Relaxed surfaces of TaGe (Pnma)

Miller indices refer to the conventional cell with roughly a = 6.5 Å, b = 4.0 Å, c = 5.0 Å. A slab's termination, or an adsorbate's site, needn't be the most stable one. Unless it was free, the lattice is the bulk crystal's, which may come from another functional.

A (210) slab (20 Ge and 20 Ta atoms), relaxed in r2SCAN with the first 12 atoms held:
40
Lattice="4.9981 0 0 0 10.6038 0 0 0 25.7024" pbc="T T F"
Ge 1.688 4.27 10.746
Ge 0.811 9.571 10.746
Ge 3.31 2.83 12.454
Ge 4.187 8.132 12.454
Ta 4.215 0.253 12.558
Ta 3.282 5.554 12.558
Ta 0.783 3.32 13.145
Ta 1.716 8.622 13.145
Ge 1.688 0.742 13.248
Ge 0.811 6.044 13.248
Ge 4.187 4.605 14.956
Ge 3.31 9.907 14.956
Ge 4.1 4.101 7.116
Ge 3.397 9.403 7.116
Ge 0.625 2.139 7.732
Ge 1.874 7.441 7.732
Ta 3.068 1.372 7.908
Ta 4.429 6.674 7.908
Ta 1.706 4.647 8.189
Ta 0.793 9.949 8.189
Ta 4.258 3.918 9.913
Ta 3.239 9.22 9.913
Ge 4.47 1.114 10.032
Ge 3.027 6.416 10.032
Ta 1.955 1.56 10.427
Ta 0.545 6.862 10.427
Ta 3.044 2.012 15.276
Ta 4.454 7.314 15.276
Ge 0.528 2.459 15.671
Ge 1.971 7.761 15.671
Ta 1.759 4.956 15.79
Ta 0.74 10.258 15.79
Ta 4.205 4.227 17.513
Ta 3.292 9.529 17.513
Ta 1.93 2.2 17.795
Ta 0.569 7.502 17.795
Ge 4.373 1.433 17.97
Ge 3.124 6.735 17.97
Ge 1.601 4.774 18.587
Ge 0.898 10.076 18.587

A (110) slab (12 Ge and 12 Ta atoms), relaxed in r2SCAN with the first 10 atoms held:
24
Lattice="4.9981 0 0 0 7.506 0 0 0 25.1813" pbc="T T F"
Ge 0.811 0.41 10.662
Ge 3.31 4.621 10.985
Ta 0.783 5.313 11.472
Ta 4.215 2.225 11.942
Ge 1.688 2.917 12.429
Ge 4.187 7.128 12.752
Ta 1.716 0.314 13.24
Ta 3.282 4.733 13.709
Ge 0.811 5.425 14.197
Ge 3.31 2.129 14.519
Ge 3.378 6.571 7.499
Ge 2.092 4.566 8.25
Ta 0.826 6.864 8.379
Ge 4.444 1.689 8.781
Ta 4.646 4.315 8.895
Ta 2.061 2.495 9.856
Ta 3.255 7.177 10.212
Ta 0.756 2.869 14.969
Ta 4.56 0.044 15.325
Ta 2.147 5.73 16.286
Ge 1.945 0.85 16.401
Ta 3.325 3.182 16.803
Ge 4.591 5.479 16.932
Ge 0.879 3.475 17.683
